Relaxed crystal structures

NaBiTi2O6 (Pmc21), relaxed in r2SCAN+U:
{"group": "Pmc2_1", "cell": {"a": 7.796, "b": 5.404, "c": 5.503}, "sites": [["Bi", "2a", 0, 0.7481, 0.07], ["Na", "2b", 0.5, 0.7445, 0.0099], ["Ti", "4c", 0.264, 0.7555, 0.5223], ["O", "2a", 0, 0.8204, 0.4767], ["O", "2b", 0.5, 0.6915, 0.5161], ["O", "4c", 0.2086, 0.4682, 0.2762], ["O", "4c", 0.271, 0.0449, 0.7038]]}

CeTi2O6 (C2/m), relaxed in PBE0:
{"group": "C2/m", "cell": {"a": 9.826, "b": 3.742, "c": 6.892, "beta": 119.34}, "sites": [["Ce", "2a", 0, 0, 0], ["Ti", "4i", 0.823, 0, 0.3895], ["O", "4i", 0.9757, 0, 0.3072], ["O", "4i", 0.6504, 0, 0.1039], ["O", "4i", 0.2784, 0, 0.4038]]}

Ti5GeO12 (I-4m2), relaxed in r2SCAN+U:
{"group": "I-4m2", "cell": {"a": 3.758, "c": 28.887}, "sites": [["Ge", "2a", 0, 0, 0], ["Ti", "4f", 0, 0.5, 0.0816], ["Ti", "4e", 0, 0, 0.334], ["Ti", "2d", 0, 0.5, 0.75], ["O", "4e", 0, 0, 0.0648], ["O", "4f", 0, 0.5, 0.0128], ["O", "4f", 0, 0.5, 0.1509], ["O", "4e", 0, 0, 0.403], ["O", "4e", 0, 0, 0.2649], ["O", "4f", 0, 0.5, 0.8191]]}
